Relaxed point defects in ScAlN2 (Pna21)

Each is one defect in a periodic cell, named by the atoms that it adds and removes. Nearby atoms may have rearranged, and its site needn't be the most stable one. Unless it was free, the lattice is the bulk crystal's, which may come from another functional.

One N vacancy (Al16N31Sc16, charge -3), loosely relaxed in r2SCAN:
63
Lattice="0 0 9.9673 -5.7579 -6.7583 4.9837 5.7579 -6.7583 4.9837" pbc="T T T"
N 0.34 -2.645 1.964
Sc -0.53 -0.815 2.482
N -3.225 -6.005 4.451
N 2.57 -6.015 4.476
N -0.341 -4.097 4.457
N -0.58 -0.966 4.64
Sc 0.536 -5.933 4.922
Sc -2.325 -4.21 5.016
Sc 3.461 -4.182 5
Al 0.436 -2.521 5.081
N -2.589 -7.474 6.929
N 3.23 -7.505 6.952
N 0.367 -2.664 6.956
N 0.577 -5.807 7.099
N 3.43 -4.4 7.149
N -2.298 -4.319 7.174
Sc -0.557 -7.601 7.4
Sc -3.419 -9.292 7.486
Sc 2.338 -9.317 7.459
Sc -0.506 -0.856 7.501
Al -3.328 -5.878 7.569
Al 2.42 -5.936 7.564
Al -0.42 -4.249 7.573
N -0.306 -10.822 9.441
N 2.519 -6.067 9.442
N -3.252 -6.017 9.443
N -0.651 -7.713 9.535
N -0.303 -4.139 9.454
N -3.474 -9.162 9.635
N 2.33 -9.213 9.63
N -0.564 -0.964 9.643
Sc -2.333 -4.186 9.897
Sc 0.54 -12.648 9.953
Sc 0.528 -6.006 10.021
Sc 3.382 -4.243 9.974
Al 0.436 -9.189 10.114
Al -2.459 -7.605 10.064
Al 3.313 -7.63 10.08
Al 0.452 -2.537 10.055
N -2.518 -7.461 11.936
N 3.277 -7.477 11.956
N 0.571 -12.496 12.106
N -2.292 -4.339 12.082
N 3.455 -4.332 12.148
N 0.579 -5.801 12.185
Sc -3.354 -9.3 12.419
Sc 2.194 -9.236 12.354
Sc -0.448 -7.749 12.402
Al -3.289 -5.89 12.542
Al -0.445 -4.237 12.545
Al -0.453 -10.897 12.564
Al 2.454 -5.911 12.569
N -0.39 -10.904 14.471
N -3.453 -9.171 14.598
N 2.311 -9.166 14.631
N -0.598 -7.693 14.648
Sc 0.52 -12.682 14.985
Al 0.433 -9.279 14.959
Al -2.453 -7.6 15.021
Al 3.32 -7.622 15.041
N 0.342 -9.417 16.861
N 0.589 -12.551 17.138
Al -0.429 -10.976 17.525

One N vacancy (Al16N31Sc16, charge -1), loosely relaxed in r2SCAN:
63
Lattice="0 0 9.9673 -5.7579 -6.7583 4.9837 5.7579 -6.7583 4.9837" pbc="T T T"
N 0.322 -2.638 1.992
Sc -0.503 -0.736 2.407
N 2.548 -5.997 4.447
N -3.204 -6.015 4.474
N -0.348 -4.112 4.462
N -0.578 -0.936 4.567
Sc 0.538 -5.927 4.956
Sc -2.331 -4.229 5.015
Al 0.43 -2.502 5.035
Sc 3.458 -4.234 5.084
N 0.275 -2.603 6.924
N -2.361 -7.551 6.958
N 3.17 -7.482 6.957
N 0.555 -5.79 7.112
N -2.309 -4.352 7.156
N 3.275 -4.229 7.268
Sc -3.406 -9.281 7.457
Sc 2.371 -9.317 7.475
Sc -0.437 -7.629 7.506
Al -3.279 -6.012 7.527
Sc -0.564 -0.812 7.535
Al 2.403 -5.894 7.578
Al -0.436 -4.224 7.55
N -0.346 -10.837 9.38
N -3.201 -6.043 9.428
N -0.33 -4.087 9.432
N 2.506 -6.035 9.453
N -3.442 -9.192 9.63
N 2.32 -9.193 9.638
N -0.543 -7.71 9.673
N -0.574 -0.926 9.689
Sc -2.339 -4.22 9.923
Sc 3.405 -4.202 9.889
Al 0.449 -9.301 10.05
Al 3.328 -7.609 10.037
Sc 0.53 -5.9 9.996
Sc 0.522 -12.627 10.074
Al -2.43 -7.626 10.055
Al 0.434 -2.502 10.093
N 0.336 -9.481 11.921
N -2.521 -7.469 11.931
N 3.22 -7.486 11.923
N 0.572 -5.801 12.135
N -2.298 -4.347 12.088
N 3.452 -4.328 12.05
Sc 2.336 -9.315 12.432
Sc -0.528 -7.631 12.417
Al -0.548 -11.075 12.487
Sc -3.499 -9.22 12.493
Al 2.453 -5.879 12.531
Al -0.445 -4.227 12.55
Al -3.307 -5.897 12.561
N -0.33 -10.916 14.386
N 2.323 -9.172 14.574
N -3.47 -9.137 14.647
N -0.55 -7.739 14.553
Sc 0.556 -12.702 14.955
Al 0.453 -9.307 14.991
Al -2.407 -7.603 15.046
Al 3.303 -7.586 15.055
N 0.391 -9.439 16.866
N 0.58 -12.574 17.102
Al -0.444 -10.992 17.492

One N vacancy (Al16N31Sc16, charge -2, atomic moments summing to 0.6 μB), loosely relaxed in r2SCAN:
63
Lattice="0 0 9.9673 -5.7579 -6.7583 4.9837 5.7579 -6.7583 4.9837" pbc="T T T"
N 0.343 -2.645 1.973
Sc -0.531 -0.816 2.481
N -3.222 -6.007 4.449
N 2.568 -6.014 4.476
N -0.346 -4.097 4.457
N -0.575 -0.963 4.64
Sc 0.537 -5.925 4.928
Sc -2.33 -4.206 5.017
Sc 3.445 -4.199 5
Al 0.438 -2.522 5.077
N -2.577 -7.478 6.94
N 3.23 -7.492 6.959
N 0.359 -2.655 6.954
N 0.576 -5.795 7.096
N 3.44 -4.356 7.153
N -2.315 -4.313 7.174
Sc 2.342 -9.318 7.443
Sc -0.544 -7.597 7.391
Sc -3.416 -9.294 7.484
Sc -0.527 -0.857 7.504
Al -3.327 -5.883 7.572
Al 2.423 -5.918 7.562
Al -0.432 -4.241 7.567
N -0.326 -10.834 9.43
N 2.514 -6.053 9.442
N -3.254 -6.024 9.447
N -0.305 -4.128 9.449
N -0.626 -7.702 9.536
N -3.46 -9.174 9.634
N 2.324 -9.202 9.621
N -0.561 -0.954 9.65
Sc 0.544 -12.649 9.95
Sc -2.335 -4.191 9.897
Sc 0.52 -5.978 10.012
Sc 3.388 -4.241 9.975
Al 0.436 -9.215 10.066
Al -2.448 -7.603 10.055
Al 3.315 -7.623 10.071
Al 0.449 -2.53 10.062
N -2.495 -7.495 11.935
N 3.259 -7.481 11.95
N 0.571 -12.504 12.104
N -2.295 -4.349 12.077
N 3.446 -4.333 12.141
N 0.574 -5.81 12.174
Sc -3.384 -9.293 12.447
Sc 2.174 -9.238 12.371
Sc -0.423 -7.752 12.428
Al -3.279 -5.91 12.537
Al -0.45 -4.24 12.544
Al -0.432 -10.902 12.574
Al 2.449 -5.913 12.566
N -0.385 -10.911 14.481
N -3.452 -9.171 14.607
N 2.322 -9.172 14.645
N -0.594 -7.687 14.66
Sc 0.52 -12.687 14.989
Al 0.44 -9.279 14.956
Al -2.452 -7.597 15.029
Al 3.32 -7.622 15.044
N 0.343 -9.42 16.862
N 0.587 -12.571 17.14
Al -0.431 -10.984 17.51

One Sc vacancy (Al16N32Sc15, charge -2, atomic moments summing to 0.7 μB), loosely relaxed in r2SCAN:
63
Lattice="0 0 9.9673 -5.7579 -6.7583 4.9837 5.7579 -6.7583 4.9837" pbc="T T T"
Sc -0.477 -0.761 2.201
N -0.382 -4.104 4.478
N -0.583 -0.989 4.489
Sc 0.54 -5.901 4.978
Sc 3.522 -4.287 4.977
Sc -2.392 -4.21 4.989
Al 0.396 -2.485 5.066
N 0.354 -9.373 6.948
N -2.56 -7.503 6.95
N 3.175 -7.489 6.938
N 0.308 -2.59 6.963
N 0.577 -5.779 7.12
N 3.466 -4.353 7.136
N -2.305 -4.337 7.129
Sc 2.343 -9.278 7.509
Sc -0.541 -7.581 7.46
Sc -3.401 -9.322 7.557
Al -3.323 -5.903 7.589
Al 2.446 -5.904 7.567
Al -0.436 -4.211 7.554
Sc -0.478 -0.74 7.686
N -0.349 -10.798 9.404
N 2.538 -6.034 9.446
N -0.326 -4.166 9.433
N -3.149 -6.019 9.472
N -0.559 -7.705 9.615
N -3.444 -9.205 9.696
N 2.315 -9.155 9.663
N -0.674 -1.131 9.725
Al 3.388 -7.606 10.042
Sc 0.547 -5.944 9.984
Sc -2.33 -4.195 9.961
Sc 3.396 -4.211 9.975
Al 0.435 -9.294 10.055
Al -2.418 -7.618 10.062
Al 0.443 -2.572 10.053
N 0.347 -9.38 11.944
N -2.524 -7.495 11.935
N 3.296 -7.472 11.934
N 0.414 -2.694 11.937
N 0.573 -5.813 12.144
N -2.302 -4.321 12.118
N 3.457 -4.336 12.128
N 0.595 -12.54 12.44
Sc -3.422 -9.32 12.382
Sc 2.363 -9.274 12.434
Sc -0.548 -7.594 12.491
Al -3.38 -5.894 12.46
Al 2.461 -5.912 12.539
Al -0.418 -10.991 12.554
Al -0.436 -4.224 12.562
N -3.1 -6.067 14.319
N -0.413 -10.817 14.443
N 2.52 -6.058 14.406
N -3.467 -9.197 14.548
N 2.25 -9.199 14.572
N -0.598 -7.69 14.64
Sc 0.51 -12.704 14.761
Al 0.415 -9.282 15.044
Al -2.485 -7.667 15.048
Al 3.274 -7.653 15.032
N 0.58 -12.536 16.955
Al -0.387 -11.012 17.542

One Al vacancy (Al15N32Sc16, charge -3), loosely relaxed in r2SCAN:
63
Lattice="0 0 9.9673 -5.7579 -6.7583 4.9837 5.7579 -6.7583 4.9837" pbc="T T T"
N 0.341 -2.641 1.965
Sc -0.552 -0.841 2.495
N -0.279 -4.131 4.447
N -0.509 -0.941 4.632
Sc 0.534 -5.965 4.981
Sc -2.283 -4.264 4.993
Sc 3.437 -4.221 4.972
Al 0.45 -2.524 5.06
N -2.542 -7.493 6.949
N 3.209 -7.53 6.94
N 0.335 -2.656 6.939
N 0.584 -5.812 7.14
N -2.291 -4.382 7.149
N 3.434 -4.351 7.143
Sc -3.417 -9.292 7.481
Sc -0.525 -0.827 7.493
Sc 2.306 -9.325 7.612
Sc -0.537 -7.623 7.594
Al -3.336 -5.91 7.571
Al 2.448 -5.931 7.551
Al -0.436 -4.25 7.568
N -0.454 -11.05 9.41
N 2.583 -6.053 9.417
N -3.319 -5.978 9.441
N -0.337 -4.078 9.435
N -3.457 -9.15 9.605
N 2.632 -9.245 9.648
N -0.717 -7.401 9.632
N -0.581 -0.969 9.632
Sc -2.355 -4.202 9.934
Sc 0.52 -12.655 9.976
Al -2.504 -7.55 10.046
Sc 0.552 -5.899 9.961
Sc 3.389 -4.225 9.97
Al 3.386 -7.62 10.051
Al 0.435 -2.511 10.055
N -2.606 -7.509 11.927
N 3.263 -7.448 11.925
N 0.549 -12.565 12.141
N 0.604 -5.778 12.107
N -2.295 -4.354 12.103
N 3.422 -4.318 12.107
N 0.33 -9.378 12.217
Sc 2.298 -9.302 12.276
Sc -0.537 -7.614 12.307
Sc -3.418 -9.313 12.451
Al -3.329 -5.906 12.544
Al -0.428 -4.243 12.541
Al -0.454 -10.979 12.554
Al 2.446 -5.9 12.557
N 2.518 -6.057 14.429
N -3.235 -6.043 14.407
N -0.412 -10.885 14.458
N 2.32 -9.198 14.545
N -3.464 -9.172 14.604
N -0.599 -7.691 14.566
Al 0.434 -9.268 14.934
Sc 0.494 -12.65 14.959
Al 3.299 -7.653 15.022
Al -2.432 -7.605 15.028
N 0.338 -9.405 16.873
N 0.573 -12.56 17.085
Al -0.445 -10.981 17.548

One Al vacancy (Al15N32Sc16, charge -2, atomic moments summing to 0.7 μB), loosely relaxed in r2SCAN:
63
Lattice="0 0 9.9673 -5.7579 -6.7583 4.9837 5.7579 -6.7583 4.9837" pbc="T T T"
N 0.347 -2.639 1.965
Sc -0.563 -0.857 2.489
N 2.506 -6.055 4.467
N -0.274 -4.139 4.454
N -0.506 -0.936 4.631
Sc 0.525 -5.984 4.979
Sc -2.274 -4.28 4.993
Sc 3.421 -4.222 4.966
Al 0.452 -2.525 5.059
N 0.342 -9.396 6.941
N 3.188 -7.557 6.939
N -2.498 -7.491 6.944
N 0.335 -2.659 6.94
N -2.29 -4.378 7.141
N 3.412 -4.363 7.13
N 0.565 -5.838 7.159
Sc -3.411 -9.285 7.471
Al 2.437 -5.945 7.548
Sc -0.508 -0.82 7.493
Al -3.321 -5.917 7.562
Al -0.437 -4.253 7.567
Sc 2.302 -9.321 7.68
Sc -0.534 -7.631 7.669
N -3.303 -5.97 9.435
N 2.593 -6.041 9.419
N -0.355 -4.077 9.436
N -0.442 -11.04 9.452
N -3.454 -9.146 9.602
N -0.592 -0.973 9.632
N 2.612 -9.24 9.739
N -0.697 -7.428 9.736
Sc -2.368 -4.183 9.939
Sc 0.524 -12.675 9.977
Sc 0.564 -5.873 9.965
Sc 3.414 -4.214 9.962
Al 3.398 -7.601 10.063
Al -2.519 -7.549 10.057
Al 0.43 -2.513 10.054
N -2.631 -7.496 11.934
N 3.276 -7.434 11.936
N 0.56 -12.596 12.134
N 0.291 -9.423 12.087
N 0.603 -5.766 12.105
N -2.307 -4.33 12.124
N 3.438 -4.311 12.108
Sc 2.369 -9.296 12.228
Sc -0.578 -7.546 12.246
Al -0.486 -11.051 12.508
Sc -3.429 -9.316 12.458
Al -3.342 -5.889 12.55
Al -0.428 -4.23 12.547
Al 2.45 -5.888 12.561
N -0.375 -10.84 14.39
N -3.229 -6.052 14.413
N 2.283 -9.187 14.472
N -0.588 -7.73 14.482
N -3.461 -9.183 14.612
Sc 0.503 -12.639 14.939
Al 0.442 -9.259 15
Al 3.284 -7.658 15.009
Al -2.414 -7.619 15.015
N 0.566 -12.538 17.077
Al -0.443 -10.978 17.582

One interstitial N atom (Al16N33Sc16, charge +1), loosely relaxed in r2SCAN:
65
Lattice="0 0 9.9673 -5.7579 -6.7583 4.9837 5.7579 -6.7583 4.9837" pbc="T T T"
N 0.338 -2.642 1.977
Sc -0.522 -0.847 2.508
N 2.566 -6.025 4.459
N -0.373 -4.099 4.474
N -0.575 -0.957 4.668
Sc 0.58 -5.86 5.002
Sc -2.347 -4.228 4.988
Sc 3.434 -4.229 5.016
Al 0.423 -2.532 5.098
N 3.251 -7.479 6.945
N -2.632 -7.495 6.97
N 0.341 -2.652 6.977
N 0.369 -9.428 7.088
N 0.571 -5.784 7.109
N 3.403 -4.376 7.182
N -2.331 -4.304 7.189
Sc -0.586 -7.547 7.298
Sc 2.438 -9.328 7.361
Sc -3.432 -9.326 7.513
Sc -0.553 -0.871 7.49
Al -3.354 -5.902 7.588
Al 2.401 -5.944 7.594
Al -0.421 -4.241 7.591
N -0.345 -10.905 9.446
N -0.661 -7.741 9.421
Al 0.49 -9.257 9.484
N 2.379 -9.218 9.469
N 2.475 -6.079 9.472
N -3.25 -6.041 9.454
N -0.32 -4.174 9.47
N -0.578 -0.99 9.627
N -3.468 -9.221 9.661
Sc 0.538 -12.703 9.944
Sc -2.328 -4.261 9.93
Al 3.31 -7.652 10.037
Al -2.464 -7.638 10.028
Sc 0.492 -6.02 10.04
Sc 3.351 -4.254 9.985
Al 0.432 -2.559 10.063
N 0.404 -8.683 11.314
N 3.188 -7.561 11.94
N -2.534 -7.496 11.91
N 0.556 -12.551 12.117
N -2.278 -4.385 12.072
N 3.446 -4.362 12.112
N 0.581 -5.763 12.192
N -0.067 -9.407 12.269
Sc -3.415 -9.301 12.466
Sc 2.331 -9.304 12.513
Al -3.323 -5.914 12.529
Al 2.443 -5.923 12.556
Al -0.436 -4.217 12.559
Al -0.559 -11.173 12.651
Sc -0.631 -7.433 12.678
N -3.215 -6.036 14.408
N -0.376 -10.908 14.504
N -3.463 -9.197 14.614
N 2.266 -9.189 14.638
N -0.588 -7.686 14.832
Sc 0.534 -12.713 15.009
Al 3.326 -7.603 15.044
Al 0.4 -9.31 15.122
Al -2.51 -7.625 15.084
N 0.564 -12.6 17.133
Al -0.464 -11.055 17.523

One interstitial N atom (Al16N33Sc16, charge +3), loosely relaxed in r2SCAN:
65
Lattice="0 0 9.9673 -5.7579 -6.7583 4.9837 5.7579 -6.7583 4.9837" pbc="T T T"
N 0.417 -2.634 1.959
Sc -0.58 -0.872 2.503
N -0.259 -4.116 4.442
N 2.504 -6.042 4.458
Sc -2.293 -4.23 4.646
N -0.584 -0.968 4.65
Sc 3.372 -4.203 4.916
Sc 0.516 -5.941 5.029
Al 0.472 -2.503 5.031
N -1.829 -5.884 6.397
N -2.448 -7.042 6.824
N 3.207 -7.518 6.921
N 0.366 -2.652 6.922
N -2.226 -4.725 7.015
N 3.443 -4.311 7.1
N 0.651 -5.83 7.225
Sc -3.369 -9.242 7.378
Sc 2.311 -9.262 7.482
Sc -0.411 -7.604 7.542
Sc -0.548 -0.859 7.493
Al 2.523 -5.905 7.56
Al -0.251 -4.231 7.593
Al -3.594 -5.881 7.809
N -0.373 -10.86 9.446
N 2.584 -6.03 9.442
N -0.376 -4.085 9.426
N -3.432 -9.097 9.517
N -0.562 -7.709 9.642
N -3.265 -5.994 9.582
N -0.582 -0.96 9.623
N 2.32 -9.213 9.652
Sc 0.493 -12.672 9.941
Sc 0.581 -5.906 9.939
Sc 3.42 -4.225 9.99
Al 0.434 -2.497 10.048
Al 0.442 -9.312 10.066
Al -2.428 -7.612 10.108
Al 3.321 -7.627 10.066
Sc -2.316 -4.199 10.118
N 0.412 -9.435 11.943
N -2.502 -7.512 11.993
N 3.199 -7.525 11.954
N 0.491 -12.577 12.126
N 0.594 -5.793 12.051
N -2.277 -4.308 12.246
N 3.419 -4.299 12.151
Sc 2.383 -9.344 12.385
Sc -0.452 -7.595 12.4
Al -0.476 -10.975 12.545
Sc -3.4 -9.315 12.471
Al -3.351 -5.918 12.49
Al -0.33 -4.234 12.539
Al 2.425 -5.91 12.552
N -0.368 -10.881 14.423
N -3.279 -6.035 14.357
N -0.549 -7.736 14.538
N 2.333 -9.255 14.558
N -3.438 -9.16 14.659
Al -2.404 -7.612 14.73
Sc 0.436 -12.678 15.04
Al 0.445 -9.3 14.986
Al 3.302 -7.631 14.999
N 0.327 -9.39 16.89
N 0.532 -12.558 17.136
Al -0.457 -10.971 17.546

One interstitial N atom (Al16N33Sc16, charge -1), loosely relaxed in r2SCAN:
65
Lattice="0 0 9.9673 -5.7579 -6.7583 4.9837 5.7579 -6.7583 4.9837" pbc="T T T"
Sc -0.405 -0.876 2.539
N -0.374 -4.105 4.421
N -3.242 -6 4.466
N -0.562 -0.958 4.69
Sc -2.362 -4.185 4.986
Sc 3.4 -4.241 4.981
Sc 0.481 -5.97 5.071
Al 0.412 -2.555 5.083
N -2.692 -7.523 6.937
N 3.449 -7.523 6.96
N -0.258 -5.721 7.03
N 0.311 -2.654 6.958
N 1.016 -6.451 7.065
N 3.461 -4.332 7.132
N -2.496 -4.208 7.162
Sc 2.303 -9.208 7.442
Sc -3.448 -9.333 7.507
Sc -0.636 -7.682 7.472
Sc -0.548 -0.821 7.452
Al 2.681 -5.975 7.612
Al -3.342 -5.878 7.56
Al -0.669 -4.073 7.617
N -3.246 -6.016 9.443
N -0.357 -10.878 9.456
N 2.593 -5.989 9.482
N -0.405 -4.089 9.462
N 2.277 -9.14 9.599
N -0.623 -7.725 9.646
N -0.555 -0.955 9.582
N -3.477 -9.196 9.662
Sc 0.523 -5.935 9.861
Sc 0.523 -12.68 9.984
Al 0.415 -9.273 10.047
Sc -2.401 -4.195 10.002
Sc 3.428 -4.178 9.988
Al 0.428 -2.522 10.041
Al -2.48 -7.607 10.062
Al 3.318 -7.61 10.067
N 0.294 -9.371 11.923
N -2.589 -7.476 11.936
N 3.214 -7.48 11.934
N 0.36 -2.689 11.907
N 0.554 -5.805 12.036
N 0.552 -12.533 12.122
N -2.35 -4.305 12.128
N 3.442 -4.337 12.13
Sc -3.438 -9.309 12.436
Sc -0.585 -7.568 12.435
Al -0.438 -10.97 12.539
Sc 2.251 -9.213 12.517
Al 2.412 -5.9 12.535
Al -0.462 -4.247 12.522
Al -3.342 -5.88 12.559
N -0.341 -10.864 14.412
N 2.535 -6.023 14.404
N -3.48 -9.19 14.563
N -0.642 -7.754 14.576
N 2.282 -9.129 14.673
Sc 0.521 -12.665 14.963
Al -2.494 -7.613 15.033
Al 0.406 -9.271 15.057
Al 3.347 -7.578 15.055
N 0.32 -9.482 16.909
N 0.559 -12.564 17.105
Al -0.452 -11.018 17.546

One interstitial N atom (Al16N33Sc16, charge -3), loosely relaxed in r2SCAN:
65
Lattice="0 0 9.9673 -5.7579 -6.7583 4.9837 5.7579 -6.7583 4.9837" pbc="T T T"
Sc 2.259 -2.686 2.543
Sc -0.397 -0.857 2.479
N -0.373 -4.103 4.314
N 2.485 -6.005 4.478
N -0.508 -0.986 4.647
Sc 3.435 -4.259 5.003
Al 0.421 -2.597 5.05
Sc 0.352 -5.887 5.183
Sc -2.289 -4.302 5.164
N -1.41 -5.702 6.395
N 0.301 -2.776 6.909
N 0.322 -9.383 6.979
N -2.75 -7.715 6.974
N 3.398 -7.485 6.984
N 3.537 -4.341 7.137
Sc 2.375 -9.292 7.42
Sc -0.653 -7.512 7.426
N 0.826 -5.904 7.387
Sc -0.51 -0.896 7.427
Al -3.149 -5.873 7.471
Al -0.533 -4.39 7.544
Al 2.628 -5.929 7.637
N -2.554 -3.97 7.575
N -0.333 -10.875 9.424
N -3.212 -6.077 9.38
N -0.342 -4.174 9.431
N 2.722 -5.988 9.506
N 2.309 -9.134 9.592
N -0.607 -7.715 9.592
N -0.571 -0.974 9.569
N -3.458 -9.253 9.678
Sc 0.627 -5.956 9.808
Sc -2.393 -4.169 9.771
Sc 0.539 -12.688 9.925
Al 0.447 -9.258 10.003
Al -2.458 -7.644 10.019
Sc 3.487 -4.158 9.963
Al 0.434 -2.566 9.985
Al 3.374 -7.633 10.061
N 0.307 -2.689 11.846
N 0.273 -9.343 11.877
N -2.604 -7.508 11.89
N 3.288 -7.434 11.934
N 0.591 -5.819 12.012
N -2.347 -4.351 11.999
N 0.641 -12.532 12.055
N 3.475 -4.358 12.109
Sc -3.436 -9.355 12.399
Sc -0.598 -7.551 12.415
Al -0.489 -4.278 12.429
Al -0.358 -10.969 12.513
Al -3.339 -5.885 12.484
Sc 2.204 -9.071 12.602
Al 2.427 -5.893 12.55
N -3.278 -6.029 14.34
N -0.261 -10.852 14.399
N -3.47 -9.194 14.515
N -0.616 -7.763 14.547
N 2.259 -9.052 14.76
Sc 0.576 -12.687 14.911
Al 0.417 -9.243 15.087
Al -2.467 -7.573 15.069
Al 3.334 -7.547 15.08
N 0.549 -12.562 17.049
Al -0.432 -10.987 17.519

One interstitial N atom (Al16N33Sc16, charge +2, atomic moments summing to 0.7 μB), loosely relaxed in r2SCAN:
65
Lattice="0 0 9.9673 -5.7579 -6.7583 4.9837 5.7579 -6.7583 4.9837" pbc="T T T"
N 0.336 -2.649 1.976
Sc -0.513 -0.85 2.515
N 2.552 -6.024 4.459
N -0.365 -4.113 4.471
N -0.582 -0.959 4.667
Sc 0.586 -5.858 5.024
Sc -2.351 -4.224 4.976
Sc 3.429 -4.228 5.015
Al 0.418 -2.533 5.094
N -2.638 -7.488 6.965
N 3.266 -7.463 6.957
N 0.328 -2.647 6.972
N 0.571 -5.781 7.133
N 0.361 -9.411 7.152
N 3.404 -4.36 7.19
N -2.329 -4.309 7.184
Sc 2.47 -9.318 7.342
Sc -0.613 -7.514 7.306
Sc -3.44 -9.322 7.515
Sc -0.551 -0.863 7.487
Al -3.354 -5.896 7.595
Al 2.41 -5.938 7.603
Al -0.429 -4.23 7.588
Al 0.472 -9.266 9.3
N -0.358 -10.907 9.436
N 2.356 -9.21 9.456
N -0.649 -7.739 9.452
N 2.487 -6.064 9.479
N -3.247 -6.048 9.46
N -0.328 -4.158 9.464
N -0.577 -0.975 9.628
N -3.469 -9.217 9.665
Sc 0.537 -12.692 9.953
Al 3.304 -7.651 10.037
Al -2.468 -7.642 10.033
Sc 0.501 -5.987 9.991
Sc -2.321 -4.281 9.955
Sc 3.342 -4.237 9.998
Al 0.424 -2.547 10.063
N 0.484 -8.782 11.271
N 3.185 -7.566 11.943
N -2.522 -7.496 11.92
N 0.554 -12.536 12.134
N -2.275 -4.391 12.086
N 3.427 -4.364 12.116
N 0.02 -9.461 12.17
N 0.558 -5.806 12.172
Sc -3.436 -9.301 12.465
Al -3.334 -5.909 12.532
Sc 2.396 -9.31 12.578
Al 2.436 -5.933 12.556
Al -0.435 -4.222 12.558
Al -0.586 -11.207 12.69
Sc -0.666 -7.385 12.688
N -3.216 -6.035 14.407
N -0.376 -10.884 14.515
N -3.474 -9.193 14.608
N 2.274 -9.195 14.699
N -0.589 -7.708 14.798
Sc 0.534 -12.714 15.002
Al -2.527 -7.629 15.079
Al 3.335 -7.586 15.057
Al 0.407 -9.315 15.169
N 0.563 -12.597 17.117
Al -0.485 -11.078 17.518

One interstitial N atom (Al16N33Sc16, charge -2, atomic moments summing to 0.8 μB), relaxed in r2SCAN:
65
Lattice="0 0 9.9673 -5.7579 -6.7583 4.9837 5.7579 -6.7583 4.9837" pbc="T T T"
Sc -0.425 -0.865 2.467
Sc 2.263 -2.679 2.559
N -0.354 -4.101 4.322
N 2.47 -6.014 4.477
N -0.516 -0.983 4.638
Sc 3.443 -4.263 4.993
Sc -2.299 -4.289 5.095
Al 0.425 -2.58 5.054
Sc 0.414 -5.859 5.172
N -1.482 -5.568 6.502
N 0.317 -2.752 6.916
N 0.332 -9.373 6.974
N -2.736 -7.716 6.953
N 3.364 -7.511 6.963
N 3.535 -4.353 7.121
N 0.824 -5.888 7.34
Sc -0.653 -7.513 7.417
Sc -0.504 -0.883 7.434
Sc 2.363 -9.292 7.456
Al -3.216 -5.93 7.486
N -2.525 -4.041 7.486
Al 2.625 -5.938 7.62
Al -0.436 -4.366 7.565
N -0.325 -10.873 9.425
N -3.221 -6.078 9.389
N -0.342 -4.172 9.438
N 2.702 -6 9.491
N 2.309 -9.144 9.628
N -0.605 -7.716 9.567
N -0.571 -0.969 9.573
N -3.449 -9.248 9.694
Sc 0.619 -5.968 9.829
Sc -2.384 -4.191 9.802
Sc 0.536 -12.687 9.936
Al 0.433 -9.254 10.012
Al -2.446 -7.638 10.032
Sc 3.47 -4.172 9.971
Al 0.436 -2.561 9.986
Al 3.376 -7.627 10.062
N 0.318 -2.687 11.848
N 0.266 -9.332 11.895
N -2.573 -7.5 11.904
N 3.285 -7.439 11.936
N 0.587 -5.82 12.015
N -2.344 -4.344 12.016
N 0.622 -12.538 12.072
N 3.471 -4.358 12.12
Sc -3.415 -9.352 12.377
Al -0.477 -4.272 12.432
Al -0.375 -10.966 12.522
Sc 2.231 -9.112 12.518
Sc -0.587 -7.538 12.467
Al -3.336 -5.889 12.49
Al 2.425 -5.898 12.549
N -0.285 -10.841 14.407
N -3.269 -6.04 14.353
N -3.472 -9.21 14.497
N -0.617 -7.706 14.63
N 2.267 -9.087 14.674
Sc 0.56 -12.679 14.913
Al -2.507 -7.623 15.044
Al 0.427 -9.239 15.077
Al 3.323 -7.573 15.053
N 0.555 -12.558 17.052
Al -0.427 -10.98 17.517

One interstitial Sc atom (Al16N32Sc17, charge +3), loosely relaxed in r2SCAN:
65
Lattice="0 0 9.9673 -5.7579 -6.7583 4.9837 5.7579 -6.7583 4.9837" pbc="T T T"
N 0.398 -2.642 1.97
Sc -0.577 -0.852 2.488
N -3.167 -6.013 4.468
N -0.403 -4.165 4.492
N -0.638 -0.966 4.617
Sc 0.724 -5.932 4.713
Sc -2.457 -3.977 4.681
Sc 3.498 -4.21 4.939
Al 0.342 -2.527 5.067
Sc -1.603 -6.176 5.956
N 3.192 -7.434 6.923
N 0.204 -2.657 6.932
N 0.421 -5.862 7.033
N -2.352 -4.443 7.03
N 3.443 -4.372 7.062
Sc 2.269 -9.196 7.331
N -2.397 -7.396 7.332
Sc 2.213 -2.696 7.25
Sc -3.389 -9.229 7.546
Al 2.384 -5.886 7.532
Sc -0.566 -0.825 7.508
Al -0.492 -4.22 7.595
Al -3.436 -5.877 7.818
Sc -0.408 -7.723 7.864
N -0.258 -10.86 9.444
N 2.462 -5.955 9.422
N 2.207 -9.027 9.485
N -0.416 -4.101 9.46
N -3.294 -5.966 9.68
N -0.553 -0.944 9.66
N -3.492 -9.181 9.759
Sc 0.56 -12.69 10.033
N -0.585 -7.684 9.957
Al 3.264 -7.548 10.015
Sc 3.366 -4.149 9.961
Al 0.432 -2.518 10.042
Al 0.477 -9.315 10.15
Sc 0.54 -5.818 10.088
Sc -2.368 -4.166 10.097
Al -2.508 -7.594 10.177
N 3.199 -7.495 11.898
N 0.436 -9.477 11.998
N -2.576 -7.531 12.142
N 3.454 -4.252 12.135
N 0.553 -12.598 12.207
N 0.622 -5.765 12.219
N -2.325 -4.26 12.233
Sc -0.433 -7.626 12.278
Sc 2.402 -9.317 12.516
Al 2.53 -5.865 12.491
Al -3.38 -5.831 12.489
Al -0.466 -11.019 12.568
Al -0.411 -4.195 12.575
Al -2.534 -7.751 14.08
N -0.415 -10.84 14.433
N -3.537 -9.224 14.42
N 2.678 -6.003 14.351
N -0.662 -7.647 14.471
N 2.278 -9.149 14.663
Sc 0.408 -12.661 14.993
Al 0.352 -9.236 15.001
Al 3.354 -7.588 15.036
N 0.276 -9.368 16.872
N 0.536 -12.551 17.122
Al -0.431 -10.968 17.522
